Relaxed structures from a DFT study of these cases:
- a C dangling bond (backed by three Si) with added F near the interface of Al2O3 on 4H-SiC(0001)
- a C dangling bond (backed by three Si) near the interface of Al2O3 on 4H-SiC(0001)

They can include metastable forms and reference structures, such as a clean host or a free molecule. Learned potentials proposed many of the starting structures, and made any amorphous part.

A periodic cell (Al50C75FH3O81Si75, charge -2), relaxed in r2SCAN:
285
Lattice="11.0974 0 0 -0.4268 11.0892 0 0.2194 0.2714 24.2736" pbc="T T T"
C 4.225 4.348 0.049
C 8.117 0.76 0.123
C 10.278 3.021 0.234
C 7.268 3.697 0.238
C 0.38 8.139 0.197
C 5.538 9.587 0.214
C 0.006 0.042 0.335
C 2.107 2.122 0.286
C 1.245 5.147 0.342
C 6.441 6.631 0.255
C 3.387 7.457 0.263
C 8.62 8.884 0.29
C 2.522 10.379 0.336
C 5.092 1.463 0.363
C 9.409 5.931 0.439
Si 4.681 6.105 0.709
Si 6.438 0.213 0.814
Si 8.557 2.481 0.799
Si 5.542 3.248 0.813
Si 2.575 3.868 0.807
Si 1.659 6.936 0.837
Si 6.837 8.361 0.817
Si 0.426 1.788 0.938
Si 7.677 5.406 0.908
Si 3.868 9.144 0.911
Si 0.815 9.816 0.911
Si 8.939 10.646 0.857
Si 3.367 1.002 1.001
Si 10.66 4.682 1.044
Si 9.861 7.652 0.985
C 6.413 0.264 2.737
C 8.548 2.48 2.743
C 5.544 3.226 2.741
C 4.683 6.167 2.683
C 6.856 8.4 2.738
C 0.421 1.755 2.826
C 2.565 3.948 2.75
C 7.684 5.43 2.801
C 1.702 6.915 2.76
C 9.83 7.664 2.849
C 3.842 9.153 2.79
C 0.851 9.87 2.802
C 8.971 10.634 2.768
C 3.423 0.999 2.852
C 10.671 4.696 2.883
Si 1.701 0.512 3.433
Si 9.812 1.266 3.418
Si 6.837 1.997 3.365
Si 3.851 2.745 3.412
Si 0.876 3.468 3.443
Si 8.951 4.195 3.436
Si 5.964 4.952 3.379
Si 2.994 5.68 3.361
Si 8.111 7.162 3.415
Si 5.132 7.891 3.354
Si 2.138 8.637 3.41
Si 10.242 9.398 3.429
Si 7.265 10.126 3.385
Si 4.29 10.864 3.42
Si 0.015 6.434 3.452
C 1.716 0.517 5.323
C 9.821 1.269 5.319
C 6.837 2.001 5.284
C 3.858 2.746 5.312
C 0.877 3.48 5.333
C 8.968 4.214 5.329
C 5.979 4.963 5.29
C 3.002 5.696 5.285
C 0.018 6.44 5.337
C 8.118 7.177 5.313
C 5.136 7.906 5.276
C 2.149 8.648 5.31
C 10.252 9.405 5.319
C 7.268 10.131 5.291
C 4.288 10.869 5.312
Si 6.419 0.276 5.922
Si 3.431 1.017 5.927
Si 0.44 1.755 5.939
Si 8.536 2.495 5.94
Si 5.568 3.241 5.923
Si 2.584 3.98 5.938
Si 10.685 4.712 5.946
Si 7.687 5.453 5.934
Si 4.707 6.191 5.922
Si 1.731 6.924 5.939
Si 9.828 7.677 5.937
Si 6.837 8.408 5.926
Si 3.862 9.141 5.925
Si 0.87 9.881 5.937
Si 8.97 10.633 5.933
C 6.42 0.281 7.811
C 3.438 1.026 7.813
C 0.452 1.76 7.825
C 8.54 2.505 7.833
C 5.581 3.254 7.817
C 2.589 3.985 7.831
C 10.69 4.721 7.833
C 7.703 5.468 7.823
C 4.717 6.202 7.824
C 1.736 6.928 7.832
C 9.837 7.686 7.817
C 6.842 8.419 7.821
C 3.865 9.153 7.823
C 0.882 9.882 7.821
C 8.979 10.64 7.817
Si 5.151 1.527 8.436
Si 10.258 2.99 8.444
Si 10.699 11.116 8.44
Si 8.117 0.773 8.453
Si 2.166 2.26 8.452
Si 7.278 3.762 8.483
Si 4.299 4.477 8.463
Si 1.305 5.208 8.473
Si 9.411 5.97 8.46
Si 6.428 6.694 8.472
Si 3.44 7.434 8.47
Si 0.45 8.156 8.459
Si 8.553 8.916 8.454
Si 5.568 9.65 8.473
Si 2.587 10.392 8.453
C 8.11 0.776 10.346
C 5.157 1.545 10.303
C 10.258 2.988 10.323
C 9.434 5.997 10.334
C 8.558 8.934 10.333
C 10.715 11.109 10.321
C 2.177 2.269 10.361
C 7.295 3.791 10.407
C 4.304 4.477 10.366
C 1.308 5.2 10.381
C 6.441 6.703 10.363
C 3.439 7.441 10.373
C 0.467 8.153 10.353
C 5.565 9.658 10.384
C 2.593 10.409 10.351
Si 0.455 1.756 10.904
Si 8.547 2.502 10.907
Si 8.992 10.653 10.932
Si 6.394 0.303 10.987
Si 3.47 1.048 10.95
Si 5.589 3.251 10.99
Si 2.598 3.99 10.977
Si 10.669 4.727 10.962
Si 4.739 6.211 10.97
Si 1.737 6.916 10.993
Si 9.846 7.722 10.982
Si 6.856 8.429 11.011
Si 3.86 9.169 10.993
Si 0.897 9.874 10.953
Si 7.764 5.547 11.068
H 0.462 1.723 12.381
O 10.559 4.686 12.548
H 4.707 6.188 12.463
O 6.21 0.405 12.619
O 3.596 1.114 12.609
O 8.483 2.428 12.561
O 5.576 3.148 12.647
O 9.767 7.923 12.634
O 6.91 8.339 12.609
O 3.742 9.285 12.645
O 0.901 9.683 12.595
O 9.126 10.758 12.561
O 2.7 3.997 12.651
O 7.984 5.764 12.689
O 1.838 6.884 12.656
Al 8.134 7.519 13.572
Al 4.301 10.927 13.571
Al 6.917 2.333 13.698
Al 3.746 2.741 13.708
Al 9.381 4.159 13.737
Al 2.084 8.557 13.694
Al 10.247 9.495 13.725
Al 9.627 1.101 13.75
Al 2.561 5.462 13.938
O 10.349 2.686 14.215
O 10.589 11.215 14.397
O 8.017 1.033 14.559
O 5.022 1.763 14.631
O 7.753 3.773 14.558
O 8.753 8.977 14.627
O 2.803 10.258 14.637
O 2.161 1.854 14.695
O 3.852 4.348 14.747
O 2.939 7.139 14.729
O 0.559 8.877 14.819
Al 1.189 11.165 14.915
O 1.233 4.656 14.957
Al 0.774 2.894 15.056
O 9.718 5.326 15.12
O 5.32 10.35 15.09
O 7.599 6.923 15.22
Al 7.79 5.214 15.657
Al 6.768 11.208 15.767
Al 0.127 5.609 15.985
Al 3.986 9.629 16.075
Al 8.183 8.436 16.245
Al 4.905 1.514 16.373
Al 4.429 4.465 16.41
O 6.204 4.509 16.513
Al 2.88 7.229 16.499
O 1.023 6.978 16.607
O 0.161 2.414 16.665
Al 0.456 8.722 16.677
O 0.761 10.85 16.674
O 6.611 1.562 16.773
O 4.588 8.008 16.863
O 2.409 8.975 16.855
O 7.401 10.053 16.929
O 3.74 11.147 17.033
O 9.756 8.569 17.102
O 4.134 2.869 17.2
O 8.559 4.863 17.319
O 3.233 5.588 17.255
Al 7.276 3.226 17.457
O 0.266 4.845 17.647
O 7.284 7.46 17.729
Al 0.464 1.077 17.824
Al 10.293 3.454 17.803
Al 2.168 10.61 17.803
O 8.83 2.488 18.004
Al 5.629 7.781 18.297
O 2.154 1.203 18.414
Al 1.859 5.242 18.434
Al 8.431 6.291 18.421
O 0.584 8.985 18.616
O 9.872 11.162 18.636
Al 7.123 10.323 18.703
Al 3.473 2.319 18.754
Al 9.901 8.988 18.926
O 6.524 3.484 19.007
O 5.549 9.519 18.963
O 10.954 2.48 19.218
O 2.408 3.691 19.208
O 9.708 7.122 19.325
O 2.714 10.078 19.349
Al 9.299 1.386 19.39
O 7.494 0.836 19.502
O 4.756 1.279 19.573
O 5.329 6.453 19.573
O 8.215 9.319 19.605
O 1.673 6.516 19.67
Al 1.816 8.472 19.814
Al 4.317 10.541 19.787
O 7.969 5.47 19.884
Al 6.259 4.926 20.107
Al 6.198 2.211 20.205
Al 1.306 2.841 20.399
O 3.423 8.242 20.575
O 5.117 3.641 20.884
Al 9.349 6.256 20.911
O 10.185 9.586 21.026
O 1.311 1.152 21.052
O 0.52 4.264 21.111
Al 4.41 6.985 21.091
O 9.582 1.096 21.215
Al 1.441 5.85 21.404
Al 8.463 9.201 21.408
O 1.353 9.038 21.521
O 4.462 10.366 21.535
Al 10.627 11.248 21.479
O 3.318 5.669 21.623
O 7.321 2.41 21.709
O 10.951 6.841 21.703
O 8.304 7.448 21.741
O 2.73 2.892 21.806
O 6.524 5.295 21.946
O 5.741 7.948 21.881
O 7.218 10.383 21.961
O 9.207 4.72 22.069
Al 2.979 9.396 22.07
Al 3.991 4.091 22.204
Al 8.204 0.97 22.361
Al 7.616 4.006 22.544
Al -0.061 8.484 22.481
Al 5.709 9.637 22.522
Al 6.901 6.869 22.606
Al 2.159 1.449 22.715
Al 10.785 4.202 22.713
O 3.515 8.083 23.126
O 2.585 10.897 23.13
O 0.452 0.519 23.171
F 5.151 1.741 23.163
O 1.14 5.231 23.195
O 9.325 9.228 23.159
H 9.678 6.255 23.625

A periodic cell (Al50C75FH3O81Si75, charge -1, net moment 1 μB), relaxed in r2SCAN:
285
Lattice="11.0974 0 0 -0.4268 11.0892 0 0.2194 0.2714 24.2736" pbc="T T T"
C 8.118 0.761 0.12
C 4.217 4.357 0.052
C 10.276 3.018 0.229
C 7.265 3.7 0.234
C 0.374 8.14 0.199
C 5.537 9.595 0.21
C 0.006 0.043 0.321
C 2.103 2.123 0.286
C 1.234 5.15 0.326
C 6.436 6.635 0.254
C 3.374 7.479 0.252
C 8.619 8.882 0.286
C 2.515 10.387 0.326
C 5.09 1.471 0.355
C 9.407 5.931 0.437
Si 4.688 6.103 0.725
Si 6.444 0.217 0.817
Si 8.557 2.478 0.802
Si 5.549 3.253 0.821
Si 2.582 3.862 0.818
Si 1.655 6.933 0.848
Si 6.838 8.361 0.823
Si 0.426 1.785 0.945
Si 7.676 5.404 0.913
Si 3.879 9.154 0.925
Si 0.816 9.809 0.918
Si 8.94 10.643 0.86
Si 3.374 1.005 1.004
Si 10.654 4.671 1.049
Si 9.86 7.646 0.992
C 6.411 0.268 2.735
C 8.546 2.482 2.741
C 5.541 3.229 2.74
C 2.56 3.951 2.75
C 4.679 6.172 2.683
C 6.855 8.403 2.738
C 3.421 1.001 2.849
C 0.419 1.755 2.826
C 7.681 5.432 2.801
C 1.701 6.915 2.76
C 9.828 7.665 2.85
C 3.841 9.156 2.793
C 0.85 9.872 2.8
C 8.972 10.636 2.766
C 10.669 4.697 2.883
Si 1.701 0.513 3.438
Si 9.81 1.267 3.423
Si 6.838 1.998 3.372
Si 3.851 2.745 3.417
Si 8.949 4.195 3.442
Si 5.965 4.953 3.387
Si 2.993 5.68 3.373
Si 8.11 7.163 3.422
Si 5.134 7.894 3.365
Si 2.138 8.638 3.417
Si 10.241 9.398 3.435
Si 7.266 10.128 3.39
Si 4.293 10.867 3.428
Si 0.873 3.467 3.451
Si 0.012 6.433 3.459
C 1.715 0.518 5.322
C 9.82 1.271 5.319
C 6.836 2.003 5.284
C 3.856 2.748 5.311
C 0.876 3.481 5.334
C 8.966 4.215 5.329
C 5.978 4.965 5.29
C 3.002 5.697 5.288
C 0.017 6.441 5.337
C 8.117 7.178 5.314
C 5.135 7.908 5.278
C 2.148 8.649 5.31
C 10.252 9.406 5.319
C 7.267 10.133 5.29
C 4.288 10.871 5.312
Si 6.419 0.278 5.928
Si 3.429 1.018 5.933
Si 0.439 1.756 5.945
Si 8.535 2.496 5.946
Si 5.566 3.243 5.928
Si 2.582 3.981 5.945
Si 7.687 5.456 5.94
Si 4.705 6.193 5.93
Si 1.729 6.925 5.946
Si 9.827 7.679 5.942
Si 6.837 8.411 5.933
Si 3.861 9.143 5.932
Si 0.868 9.882 5.942
Si 8.97 10.635 5.938
Si 10.684 4.713 5.953
C 6.42 0.282 7.811
C 3.437 1.027 7.814
C 0.451 1.761 7.825
C 8.539 2.506 7.834
C 5.58 3.255 7.817
C 2.588 3.986 7.832
C 10.69 4.721 7.834
C 7.702 5.469 7.824
C 4.716 6.203 7.825
C 1.735 6.929 7.833
C 9.836 7.687 7.817
C 6.842 8.421 7.822
C 3.864 9.154 7.824
C 0.881 9.883 7.821
C 8.979 10.641 7.817
Si 5.15 1.528 8.439
Si 10.258 2.991 8.448
Si 10.699 11.116 8.444
Si 8.117 0.774 8.457
Si 2.164 2.261 8.457
Si 7.277 3.763 8.486
Si 4.298 4.478 8.467
Si 1.304 5.208 8.477
Si 9.41 5.971 8.464
Si 6.428 6.695 8.476
Si 3.439 7.435 8.474
Si 0.45 8.157 8.463
Si 8.552 8.918 8.458
Si 5.567 9.651 8.477
Si 2.586 10.393 8.458
C 8.11 0.777 10.347
C 5.156 1.546 10.303
C 10.257 2.987 10.323
C 9.434 5.997 10.334
C 8.558 8.934 10.334
C 10.715 11.109 10.322
C 2.177 2.27 10.361
C 7.293 3.792 10.406
C 4.304 4.478 10.365
C 1.308 5.201 10.381
C 6.44 6.703 10.363
C 3.438 7.442 10.374
C 0.467 8.153 10.353
C 5.565 9.658 10.384
C 2.593 10.409 10.352
Si 0.455 1.756 10.907
Si 8.547 2.503 10.91
Si 8.992 10.653 10.935
Si 6.394 0.304 10.99
Si 3.469 1.048 10.953
Si 5.589 3.252 10.991
Si 2.598 3.991 10.979
Si 10.669 4.727 10.964
Si 4.739 6.212 10.973
Si 1.737 6.916 10.995
Si 9.846 7.721 10.984
Si 6.856 8.429 11.014
Si 3.86 9.17 10.996
Si 0.897 9.873 10.956
Si 7.763 5.547 11.07
H 0.466 1.723 12.383
O 10.559 4.685 12.549
H 4.705 6.187 12.465
O 6.21 0.406 12.62
O 3.596 1.115 12.609
O 8.481 2.433 12.562
O 5.574 3.149 12.647
O 9.767 7.92 12.633
O 6.91 8.336 12.611
O 3.743 9.287 12.646
O 0.901 9.68 12.595
O 9.127 10.758 12.562
O 2.703 3.998 12.65
O 7.984 5.76 12.69
O 1.84 6.882 12.656
Al 8.135 7.515 13.572
Al 4.3 10.925 13.569
Al 6.916 2.328 13.7
Al 3.757 2.747 13.704
Al 9.381 4.149 13.733
Al 2.08 8.552 13.695
Al 10.251 9.488 13.726
Al 9.63 1.094 13.756
Al 2.568 5.463 13.937
O 10.354 2.68 14.21
O 10.596 11.208 14.397
O 8.019 1.03 14.561
O 5.027 1.765 14.629
O 7.756 3.766 14.565
O 8.752 8.977 14.625
O 2.798 10.258 14.638
O 2.166 1.86 14.699
O 3.862 4.352 14.745
O 2.942 7.14 14.727
O 0.556 8.853 14.816
Al 1.195 11.179 14.914
O 1.239 4.658 14.954
Al 0.777 2.898 15.052
O 9.723 5.316 15.118
O 5.314 10.352 15.091
O 7.609 6.916 15.223
Al 7.806 5.206 15.66
Al 6.767 11.2 15.764
Al 0.132 5.608 15.979
Al 3.979 9.631 16.073
Al 8.188 8.43 16.24
Al 4.899 1.506 16.367
Al 4.44 4.464 16.406
O 6.219 4.504 16.522
Al 2.887 7.227 16.496
O 1.032 6.971 16.617
O 0.155 2.419 16.661
Al 0.461 8.714 16.667
O 0.761 10.851 16.67
O 6.603 1.546 16.776
O 4.591 8.011 16.858
O 2.408 8.972 16.858
O 7.404 10.047 16.928
O 3.731 11.145 17.04
O 9.761 8.563 17.098
O 4.137 2.867 17.195
O 8.591 4.851 17.327
O 3.244 5.587 17.255
Al 7.269 3.201 17.445
O 0.268 4.842 17.642
O 7.296 7.454 17.728
Al 0.458 1.08 17.808
Al 10.266 3.468 17.784
Al 2.157 10.604 17.809
O 8.824 2.464 17.98
Al 5.64 7.782 18.279
O 2.142 1.202 18.422
Al 1.859 5.244 18.417
Al 8.447 6.288 18.417
O 0.586 8.993 18.616
O 9.88 11.162 18.645
Al 3.467 2.318 18.743
Al 7.124 10.324 18.697
Al 9.902 8.99 18.91
O 6.539 3.477 19.006
O 5.554 9.515 18.965
O 10.933 2.495 19.216
O 2.407 3.693 19.206
O 9.714 7.127 19.331
Al 9.3 1.391 19.382
O 2.718 10.074 19.355
O 7.493 0.834 19.511
O 4.753 1.283 19.571
O 5.338 6.449 19.558
O 8.221 9.323 19.602
O 1.674 6.515 19.664
Al 1.815 8.469 19.806
Al 4.321 10.549 19.774
O 7.976 5.472 19.884
Al 6.269 4.921 20.092
Al 6.2 2.206 20.197
Al 1.289 2.843 20.373
O 3.416 8.232 20.584
O 5.122 3.644 20.876
Al 9.347 6.26 20.908
O 10.186 9.585 21.041
O 1.311 1.164 21.054
O 0.526 4.265 21.115
Al 4.418 6.971 21.054
O 9.584 1.1 21.217
Al 1.444 5.852 21.387
Al 8.462 9.2 21.399
O 1.353 9.038 21.521
O 4.46 10.368 21.528
Al 10.628 11.251 21.465
O 3.321 5.675 21.624
O 7.316 2.409 21.713
O 10.952 6.836 21.712
O 8.298 7.451 21.742
O 2.733 2.901 21.82
O 6.521 5.294 21.943
O 5.72 7.942 21.89
Al 2.984 9.391 22.048
O 7.22 10.38 21.964
O 9.204 4.722 22.073
Al 3.995 4.095 22.186
Al 8.203 0.969 22.35
Al 7.613 4.006 22.535
Al -0.066 8.487 22.47
Al 5.707 9.638 22.512
Al 6.894 6.868 22.599
Al 2.163 1.455 22.703
Al 10.782 4.2 22.703
O 3.495 8.095 23.143
O 2.589 10.892 23.135
O 0.46 0.513 23.17
F 5.149 1.744 23.163
O 1.139 5.235 23.2
O 9.319 9.222 23.165
H 9.675 6.255 23.623

A periodic cell (Al50C75FH3O81Si75), relaxed in r2SCAN:
285
Lattice="11.0974 0 0 -0.4268 11.0892 0 0.2194 0.2714 24.2736" pbc="T T T"
C 8.159 0.778 0.108
C 10.312 3.059 0.221
C 7.305 3.727 0.205
C 4.267 4.409 0.155
C 6.477 6.641 0.232
C 0.424 8.175 0.202
C 5.576 9.602 0.204
C 0.067 0.08 0.298
C 2.224 2.284 0.332
C 3.422 7.483 0.284
C 8.673 8.904 0.259
C 2.571 10.41 0.342
C 5.177 1.458 0.372
C 1.278 5.202 0.38
C 9.448 5.957 0.429
Si 6.503 0.212 0.847
Si 8.586 2.501 0.787
Si 5.601 3.262 0.826
Si 4.731 6.159 0.76
Si 6.883 8.378 0.798
Si 8.984 10.667 0.833
Si 0.44 1.842 0.901
Si 7.717 5.428 0.901
Si 1.695 6.983 0.867
Si 3.92 9.164 0.927
Si 0.859 9.842 0.916
Si 3.474 1.019 1.009
Si 2.636 4.024 0.974
Si 9.901 7.676 0.986
Si 10.693 4.72 1.059
C 6.466 0.272 2.749
C 8.59 2.501 2.725
C 5.591 3.236 2.74
C 4.728 6.199 2.705
C 6.902 8.416 2.721
C 9.022 10.654 2.742
C 3.461 1.031 2.843
C 0.489 1.786 2.781
C 2.609 3.994 2.829
C 7.722 5.447 2.79
C 1.74 6.944 2.776
C 9.869 7.684 2.842
C 3.883 9.177 2.795
C 0.892 9.899 2.794
C 10.707 4.719 2.888
Si 1.744 0.532 3.432
Si 9.857 1.285 3.396
Si 6.886 2.008 3.373
Si 3.903 2.767 3.437
Si 8.985 4.213 3.437
Si 6.008 4.971 3.387
Si 3.039 5.732 3.411
Si 8.151 7.178 3.413
Si 5.181 7.92 3.368
Si 2.177 8.664 3.423
Si 10.282 9.416 3.428
Si 7.316 10.137 3.387
Si 4.338 10.881 3.429
Si 0.905 3.497 3.465
Si 0.05 6.457 3.465
C 1.751 0.535 5.314
C 9.864 1.283 5.296
C 6.876 2.012 5.28
C 3.896 2.758 5.319
C 0.907 3.491 5.337
C 9 4.225 5.323
C 6.013 4.974 5.288
C 3.038 5.72 5.306
C 0.05 6.453 5.34
C 8.152 7.188 5.305
C 5.173 7.926 5.277
C 2.181 8.667 5.312
C 10.288 9.418 5.312
C 7.309 10.142 5.285
C 4.321 10.886 5.31
Si 6.456 0.286 5.922
Si 3.464 1.03 5.934
Si 0.473 1.766 5.945
Si 8.574 2.505 5.936
Si 5.607 3.252 5.928
Si 2.616 3.994 5.945
Si 7.721 5.465 5.933
Si 4.745 6.208 5.93
Si 9.859 7.69 5.938
Si 6.874 8.421 5.928
Si 3.894 9.157 5.932
Si 0.901 9.897 5.941
Si 9.008 10.646 5.93
Si 10.713 4.724 5.952
Si 1.759 6.943 5.952
C 6.446 0.284 7.805
C 3.463 1.032 7.813
C 0.478 1.764 7.824
C 8.57 2.507 7.823
C 5.609 3.257 7.813
C 2.615 3.99 7.828
C 10.715 4.723 7.832
C 7.731 5.473 7.814
C 4.746 6.21 7.82
C 1.759 6.937 7.834
C 9.862 7.694 7.813
C 6.87 8.424 7.815
C 3.889 9.161 7.823
C 0.906 9.891 7.821
C 9.006 10.648 7.811
Si 8.14 0.777 8.45
Si 5.176 1.529 8.433
Si 10.282 2.991 8.447
Si 10.722 11.121 8.445
Si 2.19 2.264 8.454
Si 7.308 3.765 8.47
Si 4.326 4.484 8.453
Si 1.328 5.212 8.469
Si 9.436 5.975 8.456
Si 6.457 6.697 8.467
Si 3.465 7.437 8.465
Si 0.472 8.164 8.46
Si 8.576 8.921 8.451
Si 5.595 9.651 8.469
Si 2.609 10.399 8.458
C 8.119 0.773 10.342
C 5.174 1.542 10.301
C 10.27 2.979 10.326
C 4.324 4.479 10.347
C 9.453 5.992 10.325
C 8.572 8.93 10.327
C 10.727 11.108 10.326
C 2.196 2.27 10.36
C 7.316 3.787 10.387
C 1.326 5.197 10.372
C 6.462 6.696 10.353
C 3.455 7.434 10.362
C 0.482 8.153 10.352
C 5.584 9.649 10.374
C 2.608 10.411 10.357
Si 0.474 1.754 10.912
Si 8.554 2.494 10.909
Si 5.612 3.255 10.947
Si 8.997 10.649 10.923
Si 6.405 0.29 10.987
Si 3.485 1.051 10.959
Si 2.62 3.993 10.958
Si 10.687 4.72 10.955
Si 4.76 6.21 10.961
Si 1.751 6.911 10.978
Si 9.857 7.714 10.973
Si 6.872 8.417 11.009
Si 3.876 9.158 10.971
Si 0.907 9.873 10.958
Si 7.783 5.535 11.05
H 0.501 1.712 12.387
O 10.576 4.666 12.538
H 4.726 6.182 12.453
O 6.188 0.358 12.617
O 3.62 1.131 12.629
O 8.441 2.429 12.567
O 5.584 3.173 12.616
O 2.756 4.006 12.636
O 1.837 6.867 12.641
O 9.753 7.896 12.625
O 6.911 8.292 12.607
O 3.754 9.254 12.622
O 0.893 9.68 12.601
O 9.084 10.737 12.556
O 8.001 5.71 12.678
Al 4.262 10.834 13.499
Al 3.95 2.859 13.592
Al 8.119 7.444 13.57
Al 6.898 2.346 13.745
Al 9.353 4.12 13.68
Al 2.022 8.498 13.685
Al 10.189 9.443 13.705
Al 9.576 1.057 13.762
Al 2.561 5.439 13.928
O 10.329 2.637 14.157
O 10.52 11.145 14.403
O 7.966 1.025 14.603
O 5.097 1.894 14.636
O 7.735 3.766 14.579
O 8.71 8.924 14.62
O 2.727 10.173 14.603
O 3.914 4.384 14.733
O 2.896 7.104 14.73
O 2.084 1.754 14.816
O 0.483 8.754 14.78
O 1.258 4.597 14.947
Al 1.137 11.118 14.86
Al 0.727 2.847 15.047
O 9.746 5.25 15.068
O 5.191 10.396 15.107
O 7.613 6.842 15.241
Al 7.886 5.146 15.722
Al 6.678 11.177 15.771
Al 0.133 5.54 15.962
Al 3.857 9.62 16.067
Al 8.149 8.4 16.225
Al 4.728 1.429 16.285
Al 4.433 4.423 16.415
Al 2.857 7.185 16.492
O 11.043 2.413 16.64
O 0.993 6.915 16.637
Al 0.399 8.648 16.608
O 0.644 10.728 16.605
O 6.231 4.404 16.662
O 4.544 8.008 16.837
O 6.398 1.398 16.857
O 2.333 8.908 16.852
O 7.368 10.021 16.9
O 3.514 11.13 17.019
O 9.718 8.506 17.133
O 4.053 2.819 17.177
O 8.814 5.039 17.327
O 3.246 5.555 17.265
Al 0.297 0.969 17.572
Al 6.915 2.974 17.593
O 0.305 4.751 17.613
Al 10.034 3.58 17.706
O 7.284 7.461 17.727
O 8.582 2.544 17.913
Al 1.975 10.488 17.851
Al 5.619 7.796 18.236
O 1.901 1.147 18.387
Al 1.841 5.215 18.393
Al 8.598 6.449 18.374
O 0.587 9.082 18.609
O 9.765 11.248 18.604
Al 3.306 2.198 18.665
Al 7.1 10.313 18.676
Al 9.898 9.053 18.946
O 5.522 9.505 18.921
O 10.562 2.693 19.245
O 6.311 3.503 19.212
O 2.319 3.61 19.202
Al 9.129 1.472 19.335
O 9.81 7.228 19.395
O 2.708 10.038 19.36
O 7.421 0.807 19.487
O 4.625 1.26 19.541
O 5.342 6.468 19.537
O 8.19 9.31 19.59
O 1.664 6.468 19.668
Al 4.311 10.541 19.73
O 8.104 5.536 19.802
Al 1.789 8.445 19.813
Al 6.437 5.104 19.977
Al 0.96 2.871 20.096
Al 5.897 2.259 20.44
O 3.367 8.145 20.602
Al 9.416 6.298 20.916
O 1.321 1.329 20.986
O 10.183 9.644 20.951
Al 4.419 6.924 21.078
O 9.545 1.144 21.19
O 0.673 4.189 21.206
O 4.722 3.251 21.278
Al 1.5 5.835 21.419
Al 8.474 9.198 21.387
Al 10.581 11.311 21.364
O 1.349 9.106 21.513
O 4.472 10.315 21.481
O 7.284 2.416 21.708
O 3.343 5.601 21.673
O 11.014 6.843 21.732
O 8.311 7.436 21.741
O 6.502 5.236 21.813
O 5.734 7.911 21.863
O 9.251 4.726 22.031
Al 3.017 9.315 22.034
O 7.234 10.369 21.962
Al 8.177 0.973 22.344
Al 7.65 3.996 22.502
Al 3.962 4.125 22.528
Al -0.02 8.503 22.505
Al 5.722 9.621 22.506
Al 2.117 1.146 22.563
Al 6.898 6.828 22.575
Al 10.825 4.228 22.735
O 0.495 0.505 23.086
O 2.678 2.729 23.089
O 3.534 8.058 23.141
O 9.382 9.228 23.119
O 2.647 10.841 23.11
F 5.304 1.536 23.195
O 1.202 5.246 23.234
H 9.718 6.275 23.616
